Relaxed structures from a DFT study of the aqueous equilibrium [Hf(OH)4(H2O)2] ⇌ [Hf(OH)5(H2O)]⁻ + H⁺

They can include metastable forms and fragments. Learned potentials proposed many of the starting structures.

A dissolved species (8 H, 1 Hf and 6 O atoms, singlet), relaxed in B3LYP-D4 in a continuum of water:
15
pbc="F F F"
Hf 0.636 -0.271 0.21
O -1.231 -0.923 -1.092
O 1.016 0.862 -1.44
O 1.532 -1.984 -0.393
O -0.514 -1.014 1.723
O 2.141 0.369 1.397
O -0.713 1.605 0.666
H -2.058 -1.129 -0.626
H -1.49 1.496 1.237
H 0.516 1.606 -1.799
H -1.404 -0.754 1.993
H 2.884 0.897 1.072
H 1.149 -2.587 -1.044
H -0.988 2.191 -0.057
H -1.476 -0.364 -1.846

A dissolved species (6 H, 1 Hf and 5 O atoms, singlet), relaxed in B3LYP-D4 in a continuum of water:
12
pbc="F F F"
Hf 0.469 -0.156 0.129
O 1.402 0.893 -1.312
O -0.522 -1.855 -0.332
O -1.449 0.675 -0.944
O -0.197 0.846 1.748
O 2.121 -0.909 0.962
H 2.228 -1.371 1.803
H -1.012 1.368 1.732
H 0.991 1.224 -2.122
H -0.187 -2.708 -0.021
H -2.308 0.353 -0.626
H -1.537 1.64 -1.015

A dissolved species (4 H, 1 Hf and 4 O atoms, singlet), relaxed in B3LYP-D4 in a continuum of water:
9
pbc="F F F"
Hf -0.027 -0.127 0.09
O -1.006 1.585 0.327
O -1.233 -1.641 0.583
O 0.55 -0.309 -1.801
O 1.527 -0.257 1.32
H -0.7 2.378 0.789
H -2.046 -1.862 0.105
H 0.479 0.357 -2.5
H 2.456 -0.124 1.087

A dissolved species (8 H, 1 Hf and 6 O atoms, singlet), relaxed in B3LYP-D4 in a continuum of water:
15
pbc="F F F"
Hf -0.423 0.389 0.295
O -1.605 -1.273 0.378
O 1.19 1.436 -0.447
O -0.286 0.856 2.255
O -0.214 -0.347 -1.919
O -1.906 1.689 -0.131
O 1.276 -1.21 0.713
H -0.408 -1.272 -2.138
H 0.34 0.437 2.861
H 2.125 -1.084 0.26
H -1.758 2.622 -0.337
H 1.576 2.119 0.119
H -1.554 -2.099 -0.118
H 1.049 -2.148 0.607
H 0.598 -0.114 -2.398

A dissolved species with 12 outer waters (32 H, 1 Hf and 18 O atoms, singlet), relaxed in B3LYP-D4 in a continuum of water:
51
pbc="F F F"
Hf 0.382 -0.686 -1.001
O -1.669 -0.842 -1.991
O 0.657 0.801 -2.41
O 1.247 -2.139 -2.065
O -0.475 -1.976 0.413
O 2.028 -0.162 0.077
O -0.805 0.967 0.211
H -2.403 -1.116 -1.38
H -1.557 0.691 0.797
H -0.014 1.073 -3.051
H -1.39 -2.282 0.308
H 2.075 0.689 0.541
H 1.413 -3.065 -1.786
H -1.131 1.744 -0.309
H -1.976 -0.017 -2.457
O 1.153 -3.856 1.368
H 0.48 -3.193 1.038
H 0.688 -4.411 2.012
O 1.818 -4.752 -1.137
H 1.576 -4.56 -0.199
H 1.17 -5.408 -1.434
O -0.802 -1.255 3.046
H -0.024 -0.705 3.303
H -0.597 -1.544 2.122
O 2.912 -1.76 2.084
H 2.657 -1.216 1.295
H 2.355 -2.563 1.989
O -3.441 -1.633 -0.122
H -4.387 -1.741 -0.299
H -3.371 -0.991 0.623
O 1.53 0.172 3.58
H 1.484 0.909 2.934
H 2.077 -0.516 3.133
O -2.295 1.472 -3.217
H -2.088 2.177 -2.56
H -3.206 1.635 -3.503
O 1.323 3.124 -1.239
H 1.161 2.239 -1.679
H 1.453 2.909 -0.294
O 1.199 2.237 1.61
H 0.37 1.855 1.238
H 0.937 3.052 2.064
O -2.76 0.124 1.875
H -3.262 0.757 2.411
H -2.117 -0.333 2.485
O 3.496 4.39 -2.363
H 2.71 3.949 -1.958
H 3.152 5.219 -2.726
O -1.419 3.189 -1.253
H -1.861 3.946 -0.84
H -0.454 3.406 -1.284

A dissolved species with 12 outer waters (32 H, 1 Hf and 18 O atoms, singlet), relaxed in B3LYP-D4 in a continuum of water:
51
pbc="F F F"
Hf 0.846 -0.369 0.17
O -0.888 -1.143 -1.107
O 1.602 0.435 -1.596
O 1.855 -2.129 -0.109
O -0.36 -0.946 1.725
O 2.163 0.525 1.444
O -0.397 1.551 0.114
H -1.752 -1.13 -0.62
H -1.276 1.579 0.576
H 1.131 1.144 -2.065
H -1.308 -1.132 1.643
H 2.917 0.976 1.02
H 2.198 -2.626 0.648
H -0.53 1.933 -0.791
H -1.066 -0.752 -2.002
O 0.404 -1.483 4.216
H 0.149 -1.313 3.263
H 0.521 -2.442 4.283
O -1.631 1.822 3.854
H -0.66 1.881 3.679
H -1.737 1.027 4.429
O -1.786 -0.447 5.45
H -2.547 -1.004 5.227
H -1.005 -0.906 5.045
O -1.431 -0.019 -3.514
H -0.83 -0.325 -4.249
H -2.337 -0.153 -3.83
O 1.964 -3.601 -2.337
H 1.078 -3.954 -2.507
H 1.885 -3.102 -1.476
O 3.952 1.575 -0.687
H 3.126 1.209 -1.094
H 3.876 2.535 -0.794
O 1.092 2.019 3.425
H 1.334 2.937 3.233
H 1.491 1.487 2.683
O 2.377 -1.181 -3.646
H 2.127 -0.586 -2.891
H 2.256 -2.087 -3.277
O -0.487 2.301 -2.471
H -0.94 1.56 -2.945
H -0.834 3.124 -2.844
O 0.326 -0.86 -5.355
H 1.127 -0.973 -4.768
H 0.572 -0.174 -5.993
O -2.736 1.556 1.456
H -2.382 1.654 2.39
H -3.337 2.302 1.312
O -3.05 -0.981 0.511
H -3.958 -1.264 0.332
H -3.105 -0.051 0.841

A dissolved species with 12 outer waters (32 H, 1 Hf and 18 O atoms, singlet), relaxed in B3LYP-D4 in a continuum of water:
51
pbc="F F F"
Hf 0.907 0.339 0.674
O -1.177 -0.351 -0.067
O 1.022 1.416 -1.112
O 1.7 -1.303 -0.252
O 0.241 -0.59 2.407
O 2.565 1.008 1.594
O -0.318 2.144 1.315
H -1.823 -0.535 0.656
H -0.996 2.035 2.037
H 0.492 2.213 -1.266
H 0.719 -0.358 3.224
H 3.353 1.425 1.179
H 1.481 -1.484 -1.178
H -0.784 2.603 0.568
H -1.638 0.188 -0.766
O -2.209 1.816 3.212
H -2.992 2.354 3.02
H -2.468 0.889 2.994
O -2.355 -0.773 2.353
H -2.747 -1.587 2.703
H -1.363 -0.822 2.526
O 0.12 -0.006 -3.286
H -0.113 -0.903 -2.967
H 0.535 0.441 -2.506
O -1.434 3.193 -0.903
H -2.029 3.957 -0.898
H -1.917 2.473 -1.366
O -1.023 -2.331 -2.074
H -1.008 -1.808 -1.246
H -0.704 -3.231 -1.822
O -3.552 -1.493 -2.809
H -4.206 -1.829 -2.178
H -2.705 -1.939 -2.562
O -2.282 0.899 -2.201
H -1.484 0.677 -2.739
H -2.917 0.176 -2.415
O 3.5 1.691 -2.116
H 2.561 1.619 -1.787
H 3.496 2.433 -2.74
O 2.273 0.558 4.256
H 1.939 1.373 4.658
H 2.468 0.802 3.314
O -0.049 -4.767 -1.242
H 0.393 -4.452 -0.411
H -0.745 -5.373 -0.945
O 1.237 -3.685 0.916
H 1.421 -2.784 0.528
H 0.634 -3.513 1.655
O 4.76 2.106 0.272
H 4.857 3.058 0.427
H 4.363 2.031 -0.634

A dissolved species with 12 outer waters (32 H, 1 Hf and 18 O atoms, singlet), relaxed in B3LYP-D4 in a continuum of water:
51
pbc="F F F"
Hf 0.945 0.279 0.083
O -1.097 0.206 -0.959
O 1.693 0.614 -1.819
O 1.038 -1.736 -0.038
O -0.23 0.375 1.838
O 2.638 0.691 1.091
O 0.553 2.576 -0.042
H -1.83 -0.074 -0.352
H 0.303 2.949 0.834
H 2.458 1.209 -1.888
H -1.176 0.153 1.753
H 2.674 0.989 2.025
H 0.784 -2.193 -0.874
H -0.15 2.813 -0.691
H -1.359 1.08 -1.347
O 4.116 2.18 -0.702
H 3.653 1.648 -0.007
H 4.954 1.719 -0.849
O -2.205 -3.199 1.29
H -2.738 -3.827 1.799
H -1.287 -3.222 1.685
O 0.343 -3.134 2.147
H 0.649 -2.646 1.333
H 0.483 -2.487 2.87
O 0.521 -0.42 -3.916
H 1.046 -0.015 -3.156
H 1.173 -0.624 -4.603
O -2.807 -0.568 0.979
H -2.711 -1.54 1.141
H -3.756 -0.376 1.011
O 0.793 -0.902 3.917
H 0.165 -0.864 4.653
H 0.348 -0.414 3.16
O -0.759 1.943 -4.509
H -0.339 1.056 -4.368
H -1.541 1.77 -5.055
O 0.17 2.856 2.682
H -0.106 1.917 2.468
H -0.572 3.253 3.162
O 0.17 -2.841 -2.452
H 0.203 -2.032 -3.009
H -0.771 -2.937 -2.175
O -2.41 -3.183 -1.478
H -2.331 -3.226 -0.495
H -2.925 -2.379 -1.645
O 2.405 1.476 3.818
H 1.936 0.636 4.014
H 1.68 2.092 3.58
O -1.385 2.688 -1.989
H -1.188 2.495 -2.946
H -2.22 3.178 -1.973

A dissolved species with 12 outer waters (32 H, 1 Hf and 18 O atoms, singlet), relaxed in B3LYP-D4 in a continuum of water:
51
pbc="F F F"
Hf 1.671 -0.525 0.263
O -0.333 -1.044 -0.693
O 2.186 0.41 -1.53
O 2.355 -2.317 -0.304
O 0.796 -1.072 2.042
O 3.314 0.174 1.291
O 0.533 1.487 0.525
H -1.133 -0.9 -0.121
H -0.218 1.48 1.176
H 1.986 1.339 -1.712
H 0.644 -0.485 2.807
H 4.059 0.554 0.805
H 2.147 -2.779 -1.144
H 0.15 1.852 -0.324
H -0.543 -0.623 -1.571
O -3.29 -1.089 -3.56
H -3.221 -2.048 -3.689
H -3.679 -0.978 -2.656
O 2.805 1.799 3.407
H 3.034 1.163 2.677
H 2.528 2.601 2.911
O -4.311 -0.588 -1.074
H -5.089 -1.106 -0.82
H -3.684 -0.67 -0.315
O -0.435 2.437 -1.772
H -1.254 2.945 -1.677
H -0.679 1.637 -2.3
O 1.777 -3.438 -2.836
H 1.688 -2.55 -3.26
H 0.886 -3.82 -2.863
O -1.456 1.439 2.361
H -1.912 2.276 2.537
H -0.877 1.265 3.145
O 0.432 0.799 4.174
H 0.41 0.587 5.119
H 1.327 1.201 3.988
O 1.588 -0.866 -3.769
H 1.889 -0.366 -2.948
H 2.166 -0.578 -4.491
O -1.242 -2.774 2.252
H -0.428 -2.19 2.21
H -1.406 -2.918 3.196
O -0.887 0.084 -3.067
H -1.716 -0.366 -3.367
H -0.125 -0.279 -3.572
O 1.871 3.721 1.586
H 1.397 2.972 1.158
H 1.169 4.314 1.893
O -2.466 -0.723 0.941
H -2.208 -1.506 1.488
H -2.217 0.061 1.481

A dissolved species with 12 outer waters (32 H, 1 Hf and 18 O atoms, singlet), relaxed in B3LYP-D4 in a continuum of water:
51
pbc="F F F"
Hf 0.895 0.373 0.286
O -0.931 -0.396 -0.825
O 1.601 0.976 -1.601
O 1.708 -1.446 0.269
O -0.237 0.197 1.992
O 2.395 1.386 1.266
O -0.295 2.338 0.034
H -1.354 -1.282 -0.68
H -0.96 2.516 0.745
H 1.22 1.753 -2.035
H -0.882 0.878 2.254
H 3.161 1.656 0.729
H 1.501 -2.276 0.744
H -0.736 2.467 -0.847
H -1.038 -0.195 -1.789
O -2.195 -2.762 -0.709
H -1.624 -3.563 -0.547
H -2.931 -2.83 -0.083
O 2.12 2.501 3.656
H 2.266 2.098 2.749
H 2.947 2.958 3.87
O 1.389 -0.727 -3.67
H 1.937 -0.383 -4.391
H 1.558 -0.117 -2.898
O -1.245 0.018 -3.495
H -1.839 -0.769 -3.566
H -0.336 -0.293 -3.729
O -2.882 -2.185 -3.34
H -2.64 -2.933 -3.906
H -2.664 -2.475 -2.423
O -1.791 2.6 2.268
H -2.707 2.902 2.353
H -1.242 3.193 2.847
O -0.09 4.065 3.775
H 0.118 4.912 3.353
H 0.75 3.534 3.718
O -0.541 -4.846 -0.3
H 0 -4.535 0.47
H -0.985 -5.651 0.007
O 4.184 1.741 -1.087
H 3.266 1.479 -1.357
H 4.279 2.657 -1.386
O -0.732 -2.138 3.157
H -0.581 -1.245 2.726
H -1.668 -2.339 3.006
O 0.889 -3.721 1.71
H 0.283 -3.2 2.306
H 1.486 -4.213 2.293
O -1.292 2.602 -2.466
H -2.164 3.012 -2.574
H -1.371 1.709 -2.874

A dissolved species (7 H, 1 Hf and 6 O atoms, charge -1, singlet), relaxed in B3LYP-D4 in a continuum of water:
14
pbc="F F F"
Hf 0.275 0.39 0.146
O 0.653 0.819 -1.861
O 1.027 2.093 0.982
O -0.426 -1.704 -0.843
O -1.681 1.04 -0.169
O -0.521 -0.55 1.85
O 2.082 -0.586 0.375
H 0.092 -1.079 2.378
H 2.261 -1.534 0.373
H -1.214 -2.094 -0.432
H 0.523 2.918 0.979
H -0.059 1.078 -2.46
H -2.38 0.844 0.469
H -0.634 -1.635 -1.789

A dissolved species (5 H, 1 Hf and 5 O atoms, charge -1, singlet), relaxed in B3LYP-D4 in a continuum of water:
11
pbc="F F F"
Hf -0.17 0.034 -0.007
O -0.961 1.48 1.203
O -1.243 -0.377 -1.697
O 1.58 -0.967 0.45
O -1.193 -1.433 1.018
O 1.074 1.377 -0.966
H -0.678 2.395 1.068
H 1.479 -1.792 0.944
H -1.043 0.122 -2.501
H 2.031 1.325 -1.074
H -0.877 -2.165 1.562

A dissolved species (9 H, 1 Hf and 7 O atoms, charge -1, singlet), relaxed in B3LYP-D4 in a continuum of water:
17
pbc="F F F"
Hf 0.045 -0.416 0.018
O -1.105 -0.79 1.759
O 0.174 -2.493 0.198
O -1.62 -0.308 -1.232
O 1.66 0.235 1.175
O -0.987 1.631 0.894
O 0.661 1.646 -1.252
O 1.361 -0.779 -1.603
H 0.679 -2.948 -0.488
H 1.493 0.582 2.061
H -0.353 2.325 1.136
H -1.169 -1.719 2.017
H 1.794 -1.628 -1.76
H -0.089 2.004 -1.753
H -2.386 0.237 -1.007
H -1.339 1.288 1.734
H 1.183 1.131 -1.898

A dissolved species (7 H, 1 Hf and 6 O atoms, charge -1, singlet), relaxed in B3LYP-D4 in a continuum of water:
14
pbc="F F F"
Hf 0.088 0.301 0.381
O -1.946 0.625 0.038
O 0.098 1.214 2.214
O 0.596 1.957 -0.744
O 0.143 -0.668 -1.824
O -0.406 -1.679 0.854
O 2.07 -0.305 0.599
H -1.317 -1.975 0.725
H -2.619 -0.028 0.268
H -0.714 1.625 2.54
H 0.575 2.035 -1.706
H 2.316 -1.189 0.902
H 0.803 -0.289 -2.427
H 0.312 -1.624 -1.821

A dissolved species (5 H, 1 Hf and 5 O atoms, charge -1, singlet), relaxed in B3LYP-D4 in a continuum of water:
11
pbc="F F F"
Hf 0.057 -0.139 -0.08
O 0.566 -0.217 -2.058
O 0.153 1.587 1.055
O -0.552 -1.914 0.73
O -1.873 0.468 -0.501
O 2.011 -0.519 0.454
H -2.35 1.225 -0.139
H 1.001 1.766 1.483
H -1.496 -2.124 0.705
H -0.125 -0.06 -2.717
H 2.608 -0.073 1.067

A dissolved species (5 H, 1 Hf and 5 O atoms, charge -1, singlet), relaxed in B3LYP-D4 in a continuum of water:
11
pbc="F F F"
Hf 0.115 0.027 0.061
O 1.187 1.46 -0.926
O 0.014 -1.088 -1.686
O 0.174 1.125 1.822
O -1.933 0.133 0.143
O 1.112 -1.492 1.002
H -0.34 1.928 1.98
H 1.312 -1.39 1.943
H 1.331 1.352 -1.877
H -0.554 -1.854 -1.838
H -2.418 -0.203 -0.623

A dissolved species with 12 outer waters (31 H, 1 Hf and 18 O atoms, charge -1, singlet), relaxed in B3LYP-D4 in a continuum of water:
50
pbc="F F F"
Hf 0.015 -0.301 -0.474
O 0.632 0.702 -2.183
O 0.547 1.123 0.907
O -0.592 -2.022 -1.887
O -1.92 0.44 -0.767
O -0.763 -1.569 1.039
O 1.87 -1.317 -0.388
H -0.094 -1.897 1.665
H 2.039 -2.048 -0.999
H -1.259 -2.611 -1.447
H 0.886 1.997 0.607
H 0.027 1.248 -2.703
H -2.472 0.396 0.031
H -0.983 -1.774 -2.768
O -3.714 -0.318 -2.492
H -4.239 0.448 -2.768
H -3.002 0.043 -1.866
O 1.727 3.563 0.177
H 2.298 3.592 0.977
H 2.264 3.105 -0.512
O 4.025 0.141 0.12
H 3.268 -0.478 -0.103
H 4.836 -0.369 -0.023
O 2.999 2.006 -1.737
H 2.157 1.526 -1.954
H 3.476 1.388 -1.14
O -1.816 -1.292 -4.178
H -2.142 -2.053 -4.681
H -2.606 -0.939 -3.695
O 2.683 0.693 2.523
H 3.331 0.482 1.815
H 1.842 0.811 2.005
O -1.555 1.873 2.482
H -0.772 1.594 1.935
H -1.218 1.931 3.388
O -4.572 -1.684 -0.135
H -4.399 -1.198 -0.97
H -4.146 -1.14 0.562
O -2.295 -3.376 -0.236
H -1.743 -2.815 0.372
H -3.155 -2.899 -0.255
O 1.977 -2.16 2.238
H 2.212 -1.296 2.627
H 1.984 -1.958 1.269
O -3.046 -0.463 1.942
H -2.211 -0.947 1.696
H -2.703 0.413 2.223
O 3.156 3.416 2.587
H 4.112 3.562 2.519
H 3.052 2.434 2.654

A dissolved species with 12 outer waters (31 H, 1 Hf and 18 O atoms, charge -1, singlet), relaxed in B3LYP-D4 in a continuum of water:
50
pbc="F F F"
Hf 0.213 -0.079 0.298
O 0.768 0.392 -1.717
O 0.378 1.792 1.097
O 0.054 -2.266 -0.477
O -1.754 0.196 -0.386
O -0.422 -0.914 2.087
O 2.22 -0.591 0.616
H 0.273 -1.279 2.662
H 2.695 -1.241 0.058
H -0.853 -2.682 -0.453
H 0.503 2.566 0.51
H 0.063 0.8 -2.24
H -2.455 0.328 0.284
H 0.415 -2.382 -1.384
O 1.476 -1.898 -2.797
H 1.294 -1.978 -3.745
H 1.226 -0.963 -2.523
O 0.688 3.839 -0.846
H 1.496 3.406 -1.228
H 0.922 4.766 -0.691
O -2.945 -1.268 -2.239
H -2.501 -0.661 -1.572
H -3.836 -0.909 -2.357
O 3.942 1.46 0.605
H 3.703 2.049 1.336
H 3.296 0.698 0.668
O -1.777 2.642 -1.684
H -0.947 3.081 -1.408
H -1.773 1.775 -1.207
O -2.878 -1.97 2.081
H -1.937 -1.643 2.149
H -3.375 -1.139 1.948
O 3.606 -2.364 -1.135
H 2.911 -2.296 -1.831
H 3.564 -3.283 -0.83
O -2.452 -3.236 -0.341
H -2.699 -2.803 0.515
H -2.793 -2.629 -1.038
O -3.69 0.723 1.663
H -4.458 1.25 1.396
H -3.046 1.365 2.062
O -1.764 2.4 2.609
H -1.519 2.212 3.527
H -0.951 2.175 2.073
O 2.708 2.278 -1.775
H 2.038 1.542 -1.806
H 3.224 2.079 -0.961
O 2.301 -1.58 3.145
H 2.336 -1.24 2.21
H 2.511 -2.522 3.073

A dissolved species with 12 outer waters (31 H, 1 Hf and 18 O atoms, charge -1, singlet), relaxed in B3LYP-D4 in a continuum of water:
50
pbc="F F F"
Hf 0.779 0.536 0.24
O 1.65 0.882 -1.662
O 0.919 2.453 0.922
O 0.574 -1.601 -0.642
O -1.153 0.91 -0.576
O -0.142 -0.348 1.877
O 2.662 -0.028 0.92
H 0.26 -1 2.489
H 3.45 0.303 0.466
H 0.1 -2.215 -0.06
H 0.133 3.02 0.957
H 1.145 1.459 -2.254
H -1.808 0.219 -0.387
H 0.121 -1.662 -1.536
O 1.027 -2.295 3.554
H 1.758 -2.495 2.915
H 0.469 -3.087 3.555
O -0.73 -1.734 -2.959
H -1.569 -2.046 -2.537
H -0.904 -0.787 -3.174
O -2.384 -1.663 1.009
H -1.552 -1.211 1.307
H -3.101 -1.192 1.489
O 3.382 3.62 0.513
H 3.753 3.008 -0.159
H 2.481 3.252 0.687
O 3.037 -2.533 1.717
H 2.921 -1.597 1.375
H 2.784 -3.103 0.975
O 4.191 1.661 -1.359
H 4.575 1.914 -2.21
H 3.251 1.386 -1.558
O -4.18 -0.149 2.531
H -3.424 0.463 2.738
H -4.792 0.38 1.998
O -1.966 1.373 2.987
H -1.276 0.748 2.643
H -2.038 2.054 2.281
O -2.023 3.07 0.749
H -2.854 3.418 0.395
H -1.78 2.292 0.17
O -2.974 -2.397 -1.534
H -2.745 -2.129 -0.605
H -3.201 -3.337 -1.478
O -1.167 0.986 -3.241
H -1.203 1.035 -2.241
H -2.052 1.237 -3.543
O 2.205 -1.099 -3.457
H 2.031 -0.395 -2.78
H 1.36 -1.575 -3.504

A dissolved species with 12 outer waters (31 H, 1 Hf and 18 O atoms, charge -1, singlet), relaxed in B3LYP-D4 in a continuum of water:
50
pbc="F F F"
Hf -0.298 -0.165 0.293
O -0.11 0.637 -1.64
O 0.396 1.485 1.318
O -0.96 -2.043 -0.836
O -2.286 0.572 0.162
O -0.946 -1.276 1.957
O 1.623 -0.955 0.238
H -0.328 -1.395 2.711
H 1.808 -1.791 -0.211
H -1.467 -2.705 -0.308
H -0.244 2.218 1.39
H -0.915 0.929 -2.091
H -2.894 0.262 0.858
H -1.375 -1.964 -1.739
O 0.891 -1.527 4.083
H 0.469 -1.428 4.949
H 1.335 -0.654 3.91
O 3.8 0.064 1.357
H 3.028 -0.394 0.907
H 4.555 -0.537 1.287
O 3.024 0.703 -4.255
H 3.848 0.279 -3.972
H 2.756 1.278 -3.491
O -3.367 0.49 -2.267
H -3.323 1.388 -2.629
H -2.996 0.556 -1.337
O 0.814 -0.984 -3.61
H 1.575 -0.492 -3.984
H 0.531 -0.421 -2.844
O 1.989 2.228 -2.253
H 2.404 2.363 -1.369
H 1.19 1.673 -2.045
O -1.942 3.178 0.878
H -2.533 3.356 1.624
H -2.16 2.25 0.594
O 2.796 2.515 0.398
H 1.91 2.214 0.722
H 3.377 1.772 0.659
O -3.427 -0.513 2.645
H -3.989 -1.296 2.547
H -2.5 -0.842 2.48
O -2.063 -3.555 1.143
H -3.023 -3.471 1.245
H -1.682 -2.742 1.583
O 2.044 0.844 3.405
H 1.391 1.141 2.72
H 2.809 0.561 2.86
O -1.971 -1.639 -3.297
H -2.443 -0.805 -3.055
H -1.122 -1.36 -3.691

A dissolved species with 12 outer waters (31 H, 1 Hf and 18 O atoms, charge -1, singlet), relaxed in B3LYP-D4 in a continuum of water:
50
pbc="F F F"
Hf 0.378 0.331 0.058
O 0.704 0.784 -2.013
O 1.194 2.031 0.779
O -0.502 -1.722 -0.874
O -1.572 1.12 -0.228
O -0.317 -0.477 1.841
O 2.115 -0.788 0.072
H 0.092 -1.257 2.265
H 2.138 -1.756 0.113
H -1.49 -1.671 -0.886
H 2.128 2.146 1.061
H 0.056 1.389 -2.409
H -2.054 1.453 0.556
H -0.213 -1.793 -1.821
O 0.611 -1.504 -3.329
H 0.69 -0.574 -2.958
H 0.014 -1.43 -4.089
O -2.249 -3.373 3.431
H -2.584 -4.116 2.908
H -2.566 -2.562 2.959
O 1.025 -3.656 0.369
H 0.89 -4.546 0.013
H 0.376 -3.08 -0.098
O -3.107 -1.005 -0.676
H -3.719 -0.934 -1.423
H -2.635 -0.123 -0.605
O 3.02 1.989 -2.597
H 2.904 2.91 -2.318
H 2.145 1.551 -2.381
O -2.866 -1.013 2.163
H -1.885 -0.801 2.036
H -3.182 -1.168 1.25
O 4.349 0.557 -0.605
H 3.574 -0.014 -0.351
H 3.992 1.092 -1.352
O 0.507 -2.977 3.01
H 0.695 -3.326 2.11
H -0.44 -3.191 3.17
O 0.616 4.185 -0.869
H 0.84 3.433 -0.268
H -0.131 3.837 -1.401
O 3.915 2.297 1.449
H 4.242 3.173 1.196
H 4.178 1.698 0.701
O -3.148 1.765 2.107
H -3.196 0.788 2.225
H -4.046 2.03 1.855
O -1.489 2.853 -2.23
H -2.358 3.216 -2.456
H -1.64 2.228 -1.461

A dissolved species with 12 outer waters (31 H, 1 Hf and 18 O atoms, charge -1, singlet), relaxed in B3LYP-D4 in a continuum of water:
50
pbc="F F F"
Hf -0.761 0.118 0.176
O -0.452 0.961 -1.718
O 0.018 1.721 1.232
O -1.504 -1.665 -1.071
O -2.712 0.846 0.126
O -1.424 -0.999 1.858
O 1.072 -0.862 0.358
H -0.697 -1.264 2.454
H 1.294 -1.23 1.229
H -1.862 -2.398 -0.513
H -0.344 2.614 1.056
H -1.267 1.141 -2.222
H -3.334 0.667 0.849
H -0.876 -2.069 -1.738
O 2.466 -3.704 -1.706
H 3.058 -4.121 -2.349
H 2.84 -2.801 -1.559
O 3.078 -1.06 -1.286
H 2.343 -0.941 -0.6
H 3.884 -0.691 -0.896
O -2.514 -3.243 0.92
H -2.118 -2.453 1.392
H -1.96 -3.996 1.174
O -0.78 4.267 0.235
H -0.393 5.04 0.673
H -0.147 4.041 -0.491
O -3.281 1.45 -2.415
H -3.19 1.266 -1.438
H -3.45 2.402 -2.477
O -3.768 -0.147 2.808
H -2.861 -0.469 2.544
H -3.604 0.619 3.377
O 1.396 -0.161 -3.342
H 2.117 -0.376 -2.712
H 0.718 0.293 -2.774
O 2.576 2.174 0.373
H 2.902 1.33 0.023
H 1.675 1.957 0.729
O 0.953 3.289 -1.689
H 0.423 2.45 -1.763
H 1.673 3.027 -1.076
O 1.045 1.246 3.652
H 1.923 1.654 3.66
H 0.659 1.479 2.759
O 0.181 -2.621 -2.914
H 0.594 -1.765 -3.185
H 0.928 -3.109 -2.495
O 1.067 -1.451 3.239
H 1.279 -1.957 4.037
H 1.135 -0.496 3.497
